Relaxed surfaces of LaOI (R-3m)

Miller indices refer to the conventional cell with roughly a = 4.1 Å, c = 34.1 Å. A slab's termination, or an adsorbate's site, needn't be the most stable one. Unless it was free, the lattice is the bulk crystal's, which may come from another functional.

A (0001) slab (2 I, 2 La and 2 O atoms), relaxed in r2SCAN:
6
Lattice="4.1652 0 0 -2.0826 3.6072 0 0 0 23.1352" pbc="T T F"
I 0 0 7.82
La 0 2.405 10.075
O 2.083 1.202 10.689
O 0 2.405 12.447
La 2.083 1.202 13.061
I 0 0 15.315
